Relaxed structures from a DFT study of one Cd atom on free-standing graphene with a divacancy whose 4 rim atoms each carry one H

They can include metastable forms and reference structures, such as a clean host or a free molecule. Learned potentials proposed many of the starting structures, and made any amorphous part.

A slab (C70CdH4), relaxed in r2SCAN+rVV10:
75
Lattice="14.7285 0 0 -7.3642 12.7552 0 0 0 14" pbc="T T F"
H 13.697 0.148 5.115
H -6.709 11.941 5.183
C 5.449 12.365 5.412
C 6.769 10.252 5.51
C 7.994 10.903 5.465
C 5.503 10.98 5.49
C 4.295 10.273 5.74
C 11.674 0.353 5.76
C 6.759 8.852 5.754
C -5.523 10.285 5.814
C 3.075 10.99 5.841
C 5.534 8.15 5.862
C 7.99 8.155 5.86
C 4.301 8.861 5.86
C 9.216 8.865 5.901
C 3.077 12.407 5.867
C 9.221 0.365 5.983
C 9.231 1.779 6.002
C 11.698 1.773 6.006
C 10.473 2.481 6.024
C 9.231 4.614 6.049
C 6.771 6.033 6.003
C 9.224 6.032 6.019
C 5.539 6.743 5.986
C 7.995 6.737 5.961
C 10.448 6.745 6.036
C -4.286 8.164 6.009
C 3.08 8.163 5.987
C -3.066 8.879 6.037
C 1.849 8.874 6.008
C 1.846 10.286 5.959
C 0.621 10.999 6.027
C 0.627 12.415 6.033
C 6.769 0.371 6.089
C 6.774 1.788 6.102
C 8.005 2.49 6.053
C 5.546 3.912 6.141
C 8.001 3.908 6.056
C 10.461 3.907 6.071
C 6.775 4.617 6.069
C 11.68 4.622 6.097
C -3.053 6.041 6.08
C 4.312 6.04 6.081
C 3.085 6.748 6.082
C -1.829 6.755 6.106
C 0.625 6.754 6.145
C -1.836 8.172 6.075
C 0.62 8.17 6.08
C -0.606 8.878 6.079
C -3.079 10.305 6.072
C -0.61 10.296 6.075
C -4.304 11.012 6.066
C -1.837 11.007 6.109
C -1.826 12.421 6.128
C 4.317 0.378 6.23
C 5.55 2.5 6.174
C -1.821 3.92 6.193
C 4.317 4.625 6.167
C -0.6 6.05 6.17
C 1.857 6.045 6.168
C 4.32 1.794 6.27
C 12.917 2.499 6.254
C 0.635 3.933 6.35
C 3.094 3.925 6.273
C -0.596 4.631 6.251
C 1.862 4.636 6.271
C -4.282 12.431 6.31
C 3.1 2.511 6.361
C 1.936 0.416 6.633
C 1.887 1.801 6.571
C -0.599 1.874 6.582
C 0.624 2.528 6.555
H 14.105 0.83 6.844
H -6.317 12.633 6.914
Cd 5.936 11.244 8.885

A slab (C70CdH4), relaxed in r2SCAN+rVV10:
75
Lattice="14.7285 0 0 -7.3642 12.7552 0 0 0 14" pbc="T T F"
H 13.699 0.141 5.146
H -6.717 11.928 5.144
C 7.986 10.889 5.422
C 5.447 12.355 5.424
C 6.761 10.239 5.47
C 5.497 10.969 5.471
C 6.751 8.836 5.702
C 4.287 10.259 5.703
C 11.669 0.34 5.768
C 5.525 8.135 5.803
C 7.982 8.139 5.807
C 4.292 8.846 5.803
C -5.531 10.27 5.766
C 3.068 10.976 5.808
C 6.762 6.018 5.944
C 5.53 6.727 5.92
C 7.986 6.721 5.908
C 3.071 8.147 5.921
C 9.207 8.849 5.852
C 1.84 8.859 5.945
C 1.838 10.271 5.909
C 3.07 12.393 5.853
C 9.213 0.35 5.96
C 6.76 0.355 6.044
C 9.223 1.764 5.984
C 11.69 1.758 6.019
C 7.996 2.475 6.02
C 10.465 2.466 6.02
C 7.992 3.893 6.017
C 6.766 4.601 6.015
C 9.222 4.599 6.017
C -3.062 6.026 6.044
C 4.302 6.024 6.012
C 9.215 6.016 5.977
C 3.075 6.732 6.012
C 10.439 6.73 5.993
C -4.294 8.148 5.96
C -1.845 8.157 6.02
C 0.612 8.155 6.015
C -3.074 8.864 5.984
C -0.615 8.863 6.018
C -3.087 10.29 6.019
C -0.619 10.281 6.017
C -4.313 10.997 6.017
C 0.613 10.983 5.977
C 0.618 12.4 5.994
C 6.766 1.772 6.059
C 5.54 2.485 6.123
C 5.537 3.897 6.084
C 10.451 3.892 6.055
C 4.307 4.609 6.104
C 11.671 4.608 6.078
C -0.609 6.035 6.123
C 1.848 6.029 6.105
C -1.838 6.74 6.059
C 0.616 6.738 6.084
C -1.845 10.992 6.055
C -1.835 12.406 6.078
C 4.309 0.363 6.181
C 4.31 1.779 6.221
C -1.83 3.907 6.183
C 3.085 3.909 6.218
C -0.604 4.617 6.222
C 1.853 4.621 6.219
C 3.091 2.496 6.316
C 12.908 2.486 6.266
C 0.626 3.919 6.317
C -4.291 12.416 6.264
C 1.88 1.786 6.539
C 0.617 2.515 6.54
C 1.929 0.401 6.595
C -0.607 1.866 6.597
H 14.098 0.827 6.88
H -6.323 12.616 6.877
Cd 6.329 10.917 8.856

A slab (C70CdH4), relaxed in r2SCAN+rVV10:
75
Lattice="14.7285 0 0 -7.3642 12.7552 0 0 0 14" pbc="T T F"
H 13.688 0.138 4.625
H -6.722 11.925 4.638
C 7.983 10.89 4.932
C 5.44 12.356 4.924
C 6.757 10.242 5
C 5.493 10.971 4.998
C 6.749 8.841 5.239
C 4.284 10.264 5.239
C 11.664 0.344 5.266
C 5.523 8.14 5.349
C 7.98 8.144 5.335
C -5.532 10.273 5.274
C 3.065 10.981 5.337
C 7.984 6.727 5.44
C 4.29 8.852 5.35
C 9.206 8.854 5.369
C 1.835 10.277 5.445
C 3.066 12.398 5.366
C 9.21 0.355 5.477
C 9.22 1.77 5.498
C 11.687 1.764 5.511
C 7.994 2.481 5.544
C 10.462 2.471 5.524
C 7.99 3.899 5.546
C 9.22 4.604 5.54
C 6.76 6.023 5.486
C 9.214 6.022 5.502
C 5.528 6.733 5.47
C 10.438 6.735 5.515
C -4.296 8.153 5.479
C 3.069 8.153 5.474
C -3.076 8.869 5.504
C 1.838 8.865 5.493
C -3.089 10.295 5.534
C -0.621 10.286 5.548
C -4.315 11.002 5.523
C 0.61 10.989 5.508
C 0.616 12.406 5.518
C 6.758 0.361 5.57
C 6.763 1.778 5.588
C 5.536 3.903 5.627
C 10.45 3.897 5.567
C 6.764 4.607 5.555
C 11.669 4.613 5.594
C -3.064 6.032 5.567
C 4.301 6.03 5.567
C -1.84 6.745 5.59
C 0.614 6.744 5.632
C 3.074 6.739 5.569
C -1.847 8.162 5.55
C 0.61 8.161 5.562
C -0.617 8.868 5.554
C -1.848 10.997 5.577
C -1.837 12.411 5.601
C 4.306 0.368 5.701
C 4.309 1.785 5.749
C 5.539 2.49 5.658
C -1.832 3.912 5.694
C -0.607 4.622 5.747
C 4.306 4.615 5.654
C -0.611 6.041 5.66
C 1.846 6.036 5.656
C 3.089 2.502 5.842
C 12.905 2.49 5.759
C 0.624 3.925 5.841
C 3.084 3.916 5.759
C 1.851 4.627 5.76
C -4.293 12.42 5.77
C 1.876 1.791 6.043
C 0.615 2.519 6.039
C 1.924 0.405 6.093
C -0.609 1.867 6.082
H 14.099 0.822 6.336
H -6.334 12.621 6.354
Cd 0.304 0.799 9.375

A slab (C70CdH4), relaxed in r2SCAN+rVV10:
75
Lattice="14.7285 0 0 -7.3642 12.7552 0 0 0 14" pbc="T T F"
Cd 0.94 0.086 5.442
H 8.104 10.294 5.47
C 8.015 10.805 6.448
H 13.69 0.166 6.843
C 6.717 10.262 6.978
C 5.499 10.984 7.141
C 5.435 12.385 7.121
C 6.732 8.877 7.248
C -5.499 10.285 7.186
C 7.979 8.163 7.302
C 9.222 8.877 7.342
C 4.282 10.281 7.413
C 11.663 0.364 7.48
C 7.979 6.761 7.475
C 5.516 8.169 7.457
C 4.286 8.874 7.501
C -4.336 11.005 7.533
C 3.063 11 7.53
C 6.751 6.048 7.563
C 9.209 6.046 7.579
C 5.523 6.757 7.574
C 10.432 6.754 7.617
C -4.297 8.172 7.559
C 3.061 8.172 7.634
C -3.077 8.886 7.63
C -3.094 10.301 7.646
C 1.833 10.297 7.63
C 3.06 12.418 7.565
C 6.746 0.378 7.704
C 9.205 0.373 7.657
C 6.752 1.798 7.711
C 9.212 1.791 7.666
C 11.677 1.785 7.72
C 7.984 2.503 7.68
C 10.45 2.494 7.705
C 5.527 3.925 7.737
C 7.981 3.92 7.659
C 10.439 3.92 7.719
C 6.755 4.633 7.655
C 9.212 4.629 7.654
C 11.661 4.635 7.747
C -3.07 6.05 7.706
C 4.296 6.052 7.691
C -1.844 6.763 7.741
C 3.067 6.759 7.713
C -1.847 8.178 7.702
C 0.606 8.177 7.731
C -0.622 8.885 7.72
C 1.835 8.882 7.667
C -0.629 10.303 7.708
C -1.859 11.01 7.705
C 0.604 11.008 7.681
C -1.846 12.428 7.706
C 0.609 12.423 7.683
C 4.29 0.384 7.759
C 4.295 1.801 7.832
C 5.528 2.509 7.764
C 4.298 4.637 7.771
C -0.617 6.059 7.816
C 1.841 6.055 7.801
C 0.61 6.764 7.789
C -4.31 12.44 7.764
C 3.075 2.516 7.94
C 12.895 2.514 7.947
C -1.84 3.934 7.857
C 3.075 3.935 7.881
C -0.614 4.642 7.899
C 1.846 4.645 7.89
C 1.89 0.406 8.043
C 0.618 3.943 7.975
C 1.859 1.803 8.106
C 0.609 2.537 8.161
H -6.381 12.597 8.206
C -0.618 1.89 8.255
H 14.091 0.857 8.558

A slab (C70CdH4), relaxed in r2SCAN+rVV10:
75
Lattice="14.7285 0 0 -7.3642 12.7552 0 0 0 14" pbc="T T F"
Cd 1.3 1.723 5.134
H 13.689 0.139 7.131
H -6.735 11.927 7.109
C 7.97 10.888 7.391
C 5.435 12.354 7.408
C 6.746 10.238 7.451
C 5.484 10.968 7.456
C 11.655 0.338 7.741
C 6.737 8.834 7.671
C -5.544 10.267 7.72
C 4.272 10.257 7.675
C 5.51 8.132 7.769
C 7.968 8.136 7.766
C 4.278 8.844 7.769
C 9.193 8.846 7.803
C 3.053 10.974 7.772
C 3.055 12.391 7.818
C 9.198 0.348 7.921
C 9.209 1.762 7.947
C 6.747 6.015 7.907
C 9.201 6.014 7.934
C 5.515 6.724 7.884
C 7.972 6.718 7.867
C 10.426 6.727 7.946
C -4.308 8.145 7.908
C 3.056 8.144 7.881
C -3.088 8.861 7.928
C 1.826 8.856 7.901
C 1.823 10.269 7.864
C 0.598 10.981 7.928
C 0.603 12.398 7.948
C 6.745 0.353 7.997
C 6.751 1.77 8.017
C 11.676 1.756 7.991
C 7.982 2.473 7.981
C 10.45 2.463 7.987
C 5.523 3.894 8.048
C 7.978 3.891 7.98
C 10.437 3.89 8.019
C 6.752 4.599 7.978
C 9.208 4.596 7.979
C 11.657 4.605 8.041
C -3.076 6.023 8
C 4.288 6.021 7.976
C -1.852 6.737 8.013
C 0.602 6.736 8.043
C 3.061 6.729 7.974
C -1.859 8.154 7.967
C 0.597 8.152 7.969
C -0.629 8.86 7.965
C -3.102 10.288 7.963
C -0.633 10.278 7.964
C -4.327 10.995 7.966
C -1.86 10.99 7.999
C -1.85 12.404 8.027
C 4.293 0.361 8.136
C 5.526 2.482 8.085
C 4.293 4.606 8.071
C -0.623 6.032 8.083
C 1.833 6.026 8.068
C 4.296 1.777 8.184
C 12.894 2.484 8.241
C -1.844 3.905 8.151
C 3.071 3.907 8.19
C -0.618 4.614 8.19
C 1.839 4.619 8.189
C -4.306 12.413 8.22
C 3.077 2.494 8.292
C 0.613 3.917 8.293
C 1.867 1.784 8.526
C 0.603 2.514 8.528
C 1.917 0.397 8.568
C -0.623 1.865 8.583
H -6.335 12.61 8.844
H 14.081 0.827 8.866

A slab (C70CdH4), relaxed in r2SCAN+rVV10:
75
Lattice="14.7285 0 0 -7.3642 12.7552 0 0 0 14" pbc="T T F"
Cd 1.154 1.767 5.134
H 13.688 0.116 7.133
H -6.735 11.903 7.104
C 7.97 10.864 7.389
C 5.435 12.33 7.41
C 6.745 10.215 7.452
C 5.483 10.945 7.459
C 11.655 0.315 7.744
C 6.737 8.811 7.674
C -5.545 10.243 7.717
C 4.272 10.234 7.679
C 5.51 8.109 7.772
C 7.967 8.113 7.767
C 4.278 8.821 7.772
C 9.193 8.823 7.803
C 3.053 10.951 7.776
C 3.055 12.367 7.821
C 9.198 0.324 7.923
C 9.209 1.738 7.949
C 6.747 5.992 7.907
C 9.201 5.991 7.935
C 5.515 6.701 7.885
C 7.972 6.695 7.868
C 10.425 6.704 7.947
C -4.308 8.122 7.907
C 3.056 8.121 7.884
C -3.088 8.838 7.927
C 1.826 8.833 7.904
C 1.823 10.246 7.868
C 0.597 10.958 7.93
C 0.603 12.375 7.949
C 6.745 0.33 7.996
C 6.75 1.747 8.016
C 11.676 1.733 7.992
C 7.982 2.449 7.981
C 10.45 2.44 7.988
C 5.523 3.871 8.046
C 7.978 3.868 7.98
C 10.437 3.866 8.02
C 6.752 4.576 7.978
C 9.208 4.573 7.98
C 11.657 4.582 8.041
C -3.076 6 8
C 4.288 5.998 7.976
C -1.852 6.714 8.012
C 0.601 6.712 8.042
C 3.061 6.706 7.975
C -1.859 8.131 7.967
C 0.597 8.129 7.97
C -0.629 8.837 7.966
C -3.102 10.264 7.961
C -0.634 10.255 7.964
C -4.327 10.972 7.962
C -1.86 10.966 7.998
C -1.85 12.38 8.024
C 4.293 0.337 8.131
C 5.525 2.459 8.081
C -1.844 3.881 8.15
C 4.293 4.583 8.067
C -0.623 6.009 8.082
C 1.833 6.003 8.066
C 4.295 1.754 8.179
C 12.893 2.461 8.24
C 3.071 3.884 8.185
C -0.619 4.591 8.188
C 1.838 4.595 8.185
C -4.306 12.39 8.214
C 3.076 2.471 8.286
C 0.612 3.894 8.29
C 1.867 1.761 8.519
C 0.603 2.491 8.525
C 1.917 0.374 8.562
C -0.622 1.843 8.582
H -6.336 12.587 8.838
H 14.081 0.805 8.866
